Relaxed crystal structures

RbMnF4·H2O (C2/c), relaxed in r2SCAN+U:
{"group": "C2/c", "cell": {"a": 13.771, "b": 6.502, "c": 10.484, "beta": 103.27}, "sites": [["Rb", "8f", 0.0787, 0.2409, 0.4355], ["Mn", "4c", 0.25, 0.25, 0], ["Mn", "4e", 0, 0.7459, 0.25], ["O", "8f", 0.2365, 0.3232, 0.198], ["H", "8f", 0.1819, 0.4174, 0.2008], ["H", "8f", 0.2039, 0.1127, 0.7486], ["F", "8f", 0.0701, 0.4578, 0.6853], ["F", "8f", 0.073, 0.0518, 0.6899], ["F", "8f", 0.1046, 0.2457, 0.9383], ["F", "8f", 0.2503, 0.0216, 0.5381]]}

Mn3OF5 (C2/m), relaxed in r2SCAN+U:
{"group": "C2/m", "cell": {"a": 9.264, "b": 7.018, "c": 7.426, "beta": 111.41}, "sites": [["Mn", "2a", 0, 0, 0], ["Mn", "2c", 0, 0, 0.5], ["Mn", "4i", 0.3406, 0, 0.8225], ["Mn", "4i", 0.3518, 0, 0.3452], ["O", "4i", 0.4358, 0, 0.6188], ["F", "4g", 0, 0.2958, 0], ["F", "4i", 0.1273, 0, 0.3107], ["F", "4i", 0.2508, 0, 0.0551], ["F", "8j", 0.162, 0.1923, 0.6813]]}

Rb2MnF5 (P4/mmm), relaxed in r2SCAN+U:
{"group": "P4/mmm", "cell": {"a": 6.032, "c": 4.155}, "sites": [["Rb", "2e", 0, 0.5, 0.5], ["Mn", "1a", 0, 0, 0], ["F", "1b", 0, 0, 0.5], ["F", "4j", 0.2187, 0.2187, 0]]}

RbMnF4 (P21/c), relaxed in r2SCAN+U:
{"group": "P2_1/c", "cell": {"a": 6.018, "b": 7.799, "c": 7.845, "beta": 90.85}, "sites": [["Rb", "4e", 0.4819, 0.2051, 0.247], ["Mn", "2a", 0, 0, 0], ["Mn", "2c", 0, 0, 0.5], ["F", "4e", 0.08, 0.515, 0.2329], ["F", "4e", 0.0997, 0.2305, 0.0014], ["F", "4e", 0.2857, 0.5533, 0.9473], ["F", "4e", 0.2848, 0.5668, 0.5461]]}

Rb2MnF6 (P63mc), relaxed in r2SCAN+U:
{"group": "P6_3mc", "cell": {"a": 5.91, "c": 9.6}, "sites": [["Rb", "2a", 0, 0, 0], ["Rb", "2b", "1/3", "2/3", 0.2257], ["Mn", "2b", "1/3", "2/3", 0.8437], ["F", "6c", 0.1857, 0.8143, 0.7387], ["F", "6c", 0.477, 0.523, 0.9543]]}

Mn4OF6 (P42/nmc), relaxed in r2SCAN+U:
{"group": "P4_2/nmc", "origin": 2, "cell": {"a": 7.169, "c": 5.151}, "sites": [["Mn", "8g", 0.25, 0.0003, 0.0557], ["O", "2a", 0.75, 0.25, 0.75], ["F", "4d", 0.25, 0.25, 0.3325], ["F", "8f", 0.5409, 0.4591, 0.25]]}
